Relaxed point defects in Fe3Al2Si3 (P-1)

Each is one defect in a periodic cell, named by the atoms that it adds and removes. Nearby atoms may have rearranged, and its site needn't be the most stable one. Unless it was free, the lattice is the bulk crystal's, which may come from another functional.

One interstitial C atom (Al20CFe30Si30, charge +4), loosely relaxed in r2SCAN:
81
Lattice="-7.0456 1.8907 -6.7594 -7.9404 -6.2 0.0763 -7.8177 4.2041 6.8513" pbc="T T T"
Al -9.455 -0.222 -6.357
Si -8.114 1.803 -5.982
C -12.773 -2.974 -5.539
Fe -13.786 -4.548 -5.108
Fe -10.435 1.621 -5.144
Al -11.599 -0.776 -4.884
Si -13.838 -2.349 -4.084
Fe -15.962 -3.294 -3.858
Fe -11.545 -3.273 -3.94
Si -9.239 0.685 -3.574
Si -4.689 0.673 -3.573
Si -13.779 0.699 -3.526
Si -11.5 1.13 -3.074
Si -6.975 1.124 -3.09
Fe -8.112 -1.062 -2.759
Fe -17.215 -1.099 -2.692
Fe -12.652 -1.049 -2.681
Si -5.82 -1.884 -2.352
Si -10.406 -1.913 -2.283
Si -11.557 4.191 -2.308
Si -15.054 -1.943 -2.104
Al -8.068 -3.499 -1.801
Al -13.783 2.633 -1.757
Al -9.226 2.633 -1.793
Al -12.597 -3.515 -1.732
Fe -14.85 0.223 -1.456
Fe -10.263 0.22 -1.51
Fe -5.699 0.249 -1.547
Si -12.616 0.018 -0.66
Si -8.05 0.048 -0.712
Si -3.453 0.076 -0.737
Si -17.159 -0.029 -0.646
Fe -4.655 -1.855 -0.372
Fe -18.355 -1.967 -0.26
Fe -13.811 -1.911 -0.256
Fe -9.222 -1.914 -0.321
Al -11.283 2.023 -0.252
Al -6.723 2.063 -0.277
Fe -14.984 4.241 -0.27
Al -10.069 -4.12 -0.203
Al -15.863 2.013 -0.195
Al -6.94 -2.073 0.328
Al -11.516 -2.158 0.416
Fe -4.432 1.831 0.414
Al -12.712 3.951 0.43
Fe -7.63 -4.387 0.504
Al -16.085 -2.201 0.518
Fe -18.252 1.761 0.531
Fe -13.577 1.778 0.49
Fe -9.007 1.792 0.451
Si -19.298 -0.259 0.839
Si -10.2 -0.136 0.844
Si -5.622 -0.086 0.813
Si -14.767 -0.152 0.89
Fe -7.977 -0.325 1.638
Fe -17.138 -0.349 1.709
Fe -12.529 -0.333 1.67
Al -9.02 -2.711 1.929
Al -10.219 3.375 1.92
Al -13.585 -2.8 1.954
Al -14.791 3.338 1.962
Si -7.86 1.827 2.414
Si -11.231 -4.315 2.457
Si -16.998 1.791 2.485
Si -12.409 1.807 2.451
Fe -14.713 0.926 2.927
Fe -10.136 0.961 2.879
Fe -5.583 0.97 2.855
Si -11.278 -1.211 3.243
Si -15.862 -1.224 3.294
Si -13.568 -0.867 3.674
Si -9.009 -0.785 3.702
Si -18.153 -0.866 3.754
Fe -6.803 3.185 4.003
Fe -11.34 3.189 4.07
Si -9.061 2.337 4.49
Al -11.193 0.77 5.011
Fe -12.317 -1.739 5.27
Fe -16.869 -1.704 5.363
Si -14.622 -1.978 6.079
Al -13.371 0.205 6.198

One interstitial C atom (Al20CFe30Si30, charge -2), loosely relaxed in r2SCAN:
81
Lattice="-7.0456 1.8907 -6.7594 -7.9404 -6.2 0.0763 -7.8177 4.2041 6.8513" pbc="T T T"
Al -9.464 -0.211 -6.452
Si -8.165 1.806 -6.011
Fe -5.932 1.595 -5.205
Fe -10.488 1.577 -5.142
Al -11.474 -0.827 -4.913
Si -13.817 -2.491 -4.381
C -13.318 -0.77 -4.322
Fe -16.013 -3.312 -3.867
Fe -11.443 -3.321 -3.886
Si -9.234 0.718 -3.56
Si -4.669 0.769 -3.613
Si -13.823 0.767 -3.51
Si -6.956 1.109 -3.151
Si -11.486 1.117 -3.041
Fe -8.097 -1.032 -2.764
Fe -17.227 -1.087 -2.7
Fe -12.578 -1.12 -2.523
Si -10.387 -1.914 -2.266
Si -5.838 -1.887 -2.345
Si -11.571 4.22 -2.304
Si -14.951 -1.968 -2.198
Al -12.608 -3.505 -1.752
Al -8.013 -3.453 -1.782
Al -9.205 2.67 -1.791
Al -13.788 2.66 -1.744
Fe -5.7 0.279 -1.572
Fe -14.858 0.222 -1.46
Fe -10.218 0.255 -1.488
Si -3.484 0.061 -0.759
Si -8.017 0.02 -0.684
Si -17.17 0 -0.644
Si -12.624 0.034 -0.632
Fe -4.663 -1.852 -0.436
Al -10.115 -4.1 -0.31
Fe -18.381 -1.925 -0.255
Fe -9.224 -1.895 -0.3
Al -11.287 2.06 -0.271
Al -6.741 2.076 -0.298
Fe -15.001 4.229 -0.305
Fe -13.816 -1.919 -0.23
Al -15.866 2.022 -0.227
Fe -7.878 -4.421 0.361
Al -11.522 -2.136 0.398
Fe -9.02 1.848 0.438
Fe -4.441 1.829 0.415
Al -12.713 4.006 0.427
Al -16.094 -2.169 0.473
Fe -18.153 1.773 0.507
Fe -13.578 1.797 0.486
Al -6.908 -2.183 0.559
Si -10.202 -0.107 0.84
Si -5.659 -0.091 0.761
Si -19.347 -0.147 0.896
Si -14.786 -0.145 0.878
Fe -8.02 -0.206 1.631
Fe -17.113 -0.354 1.702
Fe -12.549 -0.328 1.685
Al -9.029 -2.792 1.923
Al -14.799 3.381 1.939
Al -10.232 3.411 1.901
Al -13.588 -2.788 1.964
Si -12.432 1.828 2.447
Si -7.886 1.88 2.413
Si -11.242 -4.351 2.455
Si -17.009 1.794 2.494
Fe -14.725 0.931 2.917
Fe -5.593 0.94 2.864
Fe -10.173 0.963 2.892
Si -15.879 -1.216 3.306
Si -11.308 -1.202 3.267
Si -18.156 -0.865 3.741
Si -13.595 -0.839 3.714
Si -9.028 -0.822 3.66
Fe -11.372 3.197 4.021
Fe -6.802 3.2 4.007
Si -9.107 2.306 4.485
Al -11.295 0.742 5.015
Fe -8.998 4.436 5.24
Fe -12.349 -1.712 5.298
Si -14.699 -1.932 6.125
Al -13.391 0.127 6.478

One interstitial C atom (Al20CFe30Si30, charge -1, atomic moments summing to 1 μB), loosely relaxed in r2SCAN:
81
Lattice="-7.0456 1.8907 -6.7594 -7.9404 -6.2 0.0763 -7.8177 4.2041 6.8513" pbc="T T T"
Al -9.452 -0.206 -6.471
Si -8.163 1.809 -6.005
Fe -5.93 1.592 -5.204
Fe -10.483 1.576 -5.145
Al -11.414 -0.837 -4.922
Si -13.791 -2.511 -4.373
C -13.26 -0.771 -4.322
Fe -16.008 -3.308 -3.859
Fe -11.448 -3.317 -3.883
Si -9.233 0.71 -3.564
Si -4.671 0.756 -3.611
Si -13.819 0.778 -3.514
Si -6.958 1.104 -3.146
Si -11.478 1.151 -3.039
Fe -8.098 -1.036 -2.761
Fe -17.235 -1.088 -2.698
Fe -12.574 -1.1 -2.566
Si -10.368 -1.922 -2.267
Si -5.837 -1.892 -2.341
Si -11.577 4.225 -2.301
Si -14.998 -1.964 -2.191
Al -8.01 -3.457 -1.775
Al -9.216 2.666 -1.79
Al -12.602 -3.514 -1.748
Al -13.786 2.667 -1.743
Fe -5.703 0.269 -1.567
Fe -14.856 0.223 -1.47
Fe -10.233 0.248 -1.492
Si -3.487 0.064 -0.757
Si -8.024 0.021 -0.686
Si -17.171 -0.002 -0.645
Si -12.624 0.039 -0.632
Fe -4.669 -1.859 -0.418
Al -10.116 -4.099 -0.308
Fe -18.382 -1.926 -0.254
Fe -13.821 -1.919 -0.255
Fe -9.227 -1.895 -0.297
Al -11.29 2.059 -0.264
Al -6.743 2.073 -0.302
Fe -14.996 4.235 -0.304
Al -15.862 2.024 -0.235
Fe -7.875 -4.406 0.388
Al -11.528 -2.137 0.399
Fe -9.022 1.842 0.437
Fe -4.444 1.831 0.414
Al -12.711 4.004 0.43
Al -16.098 -2.174 0.479
Fe -18.144 1.771 0.499
Fe -13.58 1.796 0.486
Al -6.919 -2.177 0.571
Si -10.21 -0.107 0.84
Si -5.661 -0.084 0.764
Si -19.344 -0.148 0.894
Si -14.788 -0.144 0.873
Fe -8.026 -0.22 1.631
Fe -17.114 -0.356 1.703
Fe -12.556 -0.331 1.682
Al -9.078 -2.786 1.916
Al -14.799 3.379 1.939
Al -10.235 3.409 1.905
Al -13.595 -2.783 1.958
Si -12.435 1.825 2.45
Si -7.887 1.877 2.41
Si -11.251 -4.352 2.456
Si -16.999 1.79 2.488
Fe -14.724 0.932 2.918
Fe -5.598 0.947 2.859
Fe -10.174 0.966 2.888
Si -15.879 -1.216 3.306
Si -11.312 -1.202 3.263
Si -18.156 -0.865 3.746
Si -13.597 -0.84 3.714
Si -9.03 -0.817 3.66
Fe -11.373 3.192 4.034
Fe -6.805 3.201 4.008
Si -9.102 2.31 4.483
Al -11.295 0.737 5.01
Fe -8.992 4.445 5.249
Fe -12.349 -1.709 5.298
Si -14.694 -1.928 6.129
Al -13.387 0.127 6.476

One interstitial C atom (Al20CFe30Si30, charge +1, atomic moments summing to 3 μB), loosely relaxed in r2SCAN:
81
Lattice="-7.0456 1.8907 -6.7594 -7.9404 -6.2 0.0763 -7.8177 4.2041 6.8513" pbc="T T T"
Al -9.449 -0.22 -6.43
Si -8.146 1.8 -6.005
Fe -5.914 1.595 -5.196
Fe -10.485 1.575 -5.147
Al -11.521 -0.83 -4.944
C -13.494 -0.747 -4.461
Si -13.787 -2.576 -4.24
Fe -16.017 -3.321 -3.869
Fe -11.466 -3.294 -3.877
Si -9.229 0.695 -3.575
Si -4.67 0.74 -3.604
Si -13.814 0.823 -3.429
Si -6.959 1.098 -3.14
Si -11.471 1.155 -3.061
Fe -8.104 -1.045 -2.758
Fe -17.222 -1.092 -2.691
Fe -12.675 -1.075 -2.692
Si -5.824 -1.895 -2.355
Si -10.374 -1.925 -2.28
Si -11.57 4.226 -2.3
Si -15.029 -1.973 -2.169
Al -8.033 -3.486 -1.795
Al -9.23 2.658 -1.793
Al -12.589 -3.523 -1.735
Al -13.771 2.706 -1.718
Fe -5.702 0.262 -1.561
Fe -14.85 0.21 -1.459
Fe -10.261 0.229 -1.506
Si -3.466 0.075 -0.77
Si -12.607 0.024 -0.651
Si -8.047 0.044 -0.71
Si -17.175 -0.003 -0.638
Fe -4.652 -1.851 -0.416
Al -10.099 -4.102 -0.262
Fe -18.376 -1.932 -0.251
Fe -13.808 -1.915 -0.269
Fe -9.225 -1.894 -0.294
Al -11.291 2.051 -0.257
Al -6.736 2.075 -0.302
Fe -14.993 4.242 -0.293
Al -15.856 2.023 -0.224
Al -6.918 -2.113 0.345
Fe -7.831 -4.371 0.433
Al -11.516 -2.152 0.443
Fe -9.018 1.823 0.442
Fe -4.438 1.834 0.418
Al -12.703 3.998 0.447
Al -16.096 -2.175 0.479
Fe -18.15 1.775 0.504
Fe -13.575 1.787 0.484
Si -10.214 -0.116 0.841
Si -5.63 -0.063 0.77
Si -19.34 -0.153 0.894
Si -14.779 -0.145 0.883
Fe -8.002 -0.268 1.648
Fe -17.114 -0.349 1.706
Fe -12.55 -0.337 1.677
Al -14.788 3.373 1.945
Al -10.231 3.41 1.91
Al -13.601 -2.778 1.96
Al -8.997 -2.759 1.951
Si -12.422 1.819 2.444
Si -7.881 1.875 2.414
Si -11.237 -4.339 2.455
Si -16.998 1.798 2.481
Fe -14.717 0.935 2.917
Fe -10.156 0.96 2.881
Fe -5.6 0.951 2.858
Si -15.874 -1.223 3.298
Si -11.316 -1.219 3.256
Si -18.153 -0.859 3.748
Si -13.592 -0.833 3.719
Si -9.053 -0.807 3.704
Fe -11.363 3.189 4.038
Fe -6.804 3.201 4.014
Si -9.094 2.318 4.489
Al -11.274 0.739 5.007
Fe -16.92 -1.74 5.335
Fe -12.344 -1.714 5.298
Si -14.683 -1.929 6.138
Al -13.358 0.117 6.454

One interstitial C atom (Al20CFe30Si30, charge +3, atomic moments summing to 1.1 μB), loosely relaxed in r2SCAN:
81
Lattice="-7.0456 1.8907 -6.7594 -7.9404 -6.2 0.0763 -7.8177 4.2041 6.8513" pbc="T T T"
Al -9.456 -0.221 -6.358
Si -8.113 1.802 -5.978
C -12.753 -2.967 -5.527
Fe -5.861 1.627 -5.184
Fe -10.438 1.618 -5.145
Al -11.603 -0.796 -4.885
Si -13.826 -2.355 -4.109
Fe -15.971 -3.293 -3.852
Fe -11.524 -3.277 -3.898
Si -9.235 0.695 -3.568
Si -4.68 0.679 -3.577
Si -13.78 0.702 -3.524
Si -11.499 1.121 -3.08
Si -6.965 1.122 -3.103
Fe -8.11 -1.058 -2.755
Fe -17.213 -1.091 -2.69
Fe -12.653 -1.049 -2.678
Si -10.403 -1.915 -2.275
Si -5.821 -1.887 -2.348
Si -11.558 4.193 -2.306
Si -15.046 -1.941 -2.116
Al -8.064 -3.501 -1.798
Al -13.782 2.634 -1.757
Al -9.225 2.643 -1.791
Al -12.599 -3.516 -1.723
Fe -14.846 0.224 -1.46
Fe -10.262 0.222 -1.508
Fe -5.696 0.251 -1.546
Si -12.613 0.019 -0.658
Si -8.048 0.048 -0.71
Si -3.453 0.071 -0.735
Si -17.161 -0.026 -0.643
Fe -4.658 -1.857 -0.369
Fe -18.361 -1.96 -0.256
Fe -13.811 -1.909 -0.257
Fe -9.222 -1.911 -0.316
Al -11.284 2.029 -0.254
Al -6.725 2.065 -0.278
Fe -14.987 4.234 -0.279
Al -10.07 -4.12 -0.211
Al -15.862 2.013 -0.197
Al -6.941 -2.079 0.332
Al -11.514 -2.16 0.424
Fe -9.008 1.797 0.45
Fe -4.433 1.828 0.419
Al -12.711 3.954 0.438
Fe -7.649 -4.389 0.493
Al -16.087 -2.197 0.512
Fe -18.234 1.769 0.518
Fe -13.576 1.779 0.489
Si -19.32 -0.229 0.834
Si -10.2 -0.132 0.841
Si -5.624 -0.09 0.813
Si -14.771 -0.15 0.886
Fe -7.975 -0.321 1.639
Fe -17.135 -0.353 1.704
Fe -12.531 -0.333 1.669
Al -9.012 -2.72 1.93
Al -10.222 3.383 1.921
Al -13.588 -2.8 1.953
Al -14.792 3.346 1.959
Si -7.863 1.83 2.412
Si -11.228 -4.32 2.461
Si -16.998 1.786 2.487
Si -12.411 1.809 2.451
Fe -14.712 0.925 2.925
Fe -10.137 0.96 2.876
Fe -5.583 0.969 2.856
Si -11.28 -1.211 3.241
Si -15.865 -1.224 3.294
Si -13.571 -0.867 3.671
Si -9.011 -0.789 3.699
Si -18.147 -0.86 3.757
Fe -6.805 3.184 3.996
Fe -11.342 3.184 4.071
Si -9.065 2.336 4.487
Al -11.198 0.77 5.009
Fe -12.319 -1.737 5.261
Fe -16.873 -1.711 5.36
Si -14.629 -1.981 6.077
Al -13.369 0.191 6.216

One interstitial C atom (Al40CFe60Si60, charge +2), relaxed in r2SCAN:
161
Lattice="-4.6834 -10.4252 -6.7414 -11.1973 -1.9748 6.8939 -11.6064 1.8696 -6.7258" pbc="T T T"
Si -17.363 -8.635 -12.691
Fe -15.123 -8.825 -11.893
Si -15.004 -6.665 -11.127
Fe -17.304 -7.553 -10.652
Fe -12.733 -7.554 -10.667
Si -11.618 -9.333 -9.871
Si -20.739 -9.348 -9.815
Si -16.182 -9.321 -9.845
Fe -13.958 -5.3 -9.51
Si -11.686 -6.179 -9.055
Si -16.241 -6.192 -9.047
Al -9.318 -7.741 -8.555
Al -18.445 -7.774 -8.507
Al -13.89 -7.752 -8.535
Fe -16.138 -4.041 -8.264
Fe -11.571 -4.018 -8.303
Si -13.908 -4.227 -7.461
Al -6.845 -8.333 -7.071
Fe -15.106 -6.159 -7.072
Fe -10.543 -6.14 -7.098
Fe -11.723 0.007 -7.102
Al -20.484 -8.427 -6.953
Al -15.965 -8.369 -7.02
Al -11.405 -8.352 -7.045
Fe -19.684 -6.191 -7.026
Al -12.591 -2.201 -7.048
Al -8.264 -6.382 -6.373
Al -13.999 -0.243 -6.354
Fe -18.234 -8.637 -6.259
Fe -13.685 -8.611 -6.295
Fe -9.122 -8.592 -6.322
Al -21.868 -6.369 -6.259
Al -17.384 -6.419 -6.32
Al -12.823 -6.399 -6.348
Fe -14.87 -2.454 -6.309
Fe -10.309 -2.441 -6.339
Fe -22.7 -8.828 -6.158
Si -6.959 -4.344 -5.977
Si -19.427 -10.588 -5.859
Si -14.885 -10.539 -5.9
Si -10.319 -10.525 -5.934
Si -16.072 -4.385 -5.919
Si -11.509 -4.37 -5.947
Si -24.016 -10.661 -5.808
Fe -17.211 -10.756 -5.059
Fe -12.658 -10.733 -5.091
Fe -8.089 -10.711 -5.13
Fe -18.409 -4.595 -5.084
Fe -13.843 -4.568 -5.125
Fe -9.28 -4.556 -5.143
Fe -21.756 -10.853 -5.016
Al -10.339 -6.999 -4.858
Al -5.787 -6.979 -4.886
Al -11.521 -0.851 -4.862
Al -19.446 -7.057 -4.78
Al -14.91 -7.009 -4.839
Al -16.073 -0.868 -4.84
Al -23.966 -7.025 -4.637
Si -7.984 -8.56 -4.35
Si -9.165 -2.404 -4.364
Si -17.102 -8.6 -4.289
Si -12.542 -8.575 -4.335
Si -18.287 -2.446 -4.304
Si -13.725 -2.421 -4.337
Si -21.605 -8.719 -4.173
Fe -10.268 -9.45 -3.887
Fe -16.024 -3.299 -3.874
Fe -11.449 -3.282 -3.903
Fe -6.893 -3.27 -3.927
Fe -19.375 -9.506 -3.806
Fe -14.832 -9.466 -3.849
Fe -20.581 -3.332 -3.828
Si -3.488 -5.403 -3.578
Si -21.739 -5.493 -3.455
Si -17.173 -5.458 -3.489
Si -12.61 -5.419 -3.522
Si -8.046 -5.429 -3.547
Si -13.774 0.707 -3.529
Si -9.217 0.721 -3.544
Si -13.687 -11.238 -3.053
Si -14.894 -5.049 -3.087
Si -10.327 -5.047 -3.107
Si -5.77 -5.033 -3.123
Si -18.253 -11.267 -3.009
Si -24.018 -5.076 -2.959
Si -19.455 -5.098 -3.034
Fe -16.051 -7.218 -2.694
Fe -11.493 -7.199 -2.722
Fe -6.925 -7.198 -2.742
Fe -17.212 -1.086 -2.701
Fe -12.652 -1.056 -2.725
Fe -8.096 -1.044 -2.749
Fe -20.594 -7.26 -2.649
Si -9.218 -8.082 -2.275
Si -13.822 -8.009 -2.326
Si -14.935 -1.948 -2.26
Si -10.38 -1.922 -2.288
Si -5.819 -1.905 -2.315
Si -18.326 -8.122 -2.21
Si -19.503 -1.965 -2.221
Al -11.426 -9.71 -1.853
Al -12.588 -3.487 -1.76
Al -8.023 -3.475 -1.789
Al -3.471 -3.458 -1.812
Al -15.995 -9.662 -1.724
Al -21.709 -3.55 -1.683
Al -17.15 -3.528 -1.721
Fe -13.671 -5.874 -1.484
Fe -9.107 -5.926 -1.498
Fe -14.815 0.202 -1.48
Fe -10.265 0.229 -1.508
Fe -5.701 0.242 -1.527
Fe -18.215 -5.968 -1.44
Fe -19.35 0.201 -1.431
Si -11.421 -6.051 -0.696
Si -6.864 -6.116 -0.703
Si -12.587 0.019 -0.674
Si -8.036 0.044 -0.705
Si -3.472 0.059 -0.734
Si -20.541 -6.186 -0.599
Si -15.997 -6.14 -0.639
Si -21.729 -0.074 -0.594
Si -17.073 -0.087 -0.647
Al -13.58 -10.314 -0.336
Fe -12.728 -7.897 -0.342
Al -14.677 -4.095 -0.267
Al -10.095 -4.071 -0.263
Al -5.544 -4.083 -0.298
Fe -18.359 -1.952 -0.255
Fe -13.793 -1.91 -0.281
Fe -9.236 -1.884 -0.312
Fe -4.675 -1.873 -0.344
Fe -17.193 -8.087 -0.239
Al -19.227 -4.158 -0.2
C -11.918 -9.301 0.12
Al -11.516 -2.141 0.442
Al -6.954 -2.125 0.394
Fe -15.737 -10.533 0.522
Al -14.943 -8.299 0.473
Fe -16.95 -4.39 0.523
Fe -12.385 -4.345 0.496
Fe -7.821 -4.333 0.451
Al -20.646 -2.229 0.509
Al -16.067 -2.205 0.509
Si -9.007 -6.227 0.845
Si -13.669 -6.213 0.889
Fe -15.928 -6.502 1.724
Fe -11.391 -6.498 1.67
Al -9.033 -2.753 1.924
Al -18.156 -2.811 2.001
Al -13.593 -2.771 1.963
Si -15.807 -4.351 2.501
Si -11.24 -4.334 2.464
Fe -13.53 -5.213 2.943
Si -6.723 -1.225 3.197
Si -15.849 -1.252 3.328
Si -11.288 -1.202 3.277
Fe -14.718 -3 4.115
Fe -10.16 -2.967 4.072
Si -12.455 -3.854 4.547
Fe -12.332 -1.704 5.327
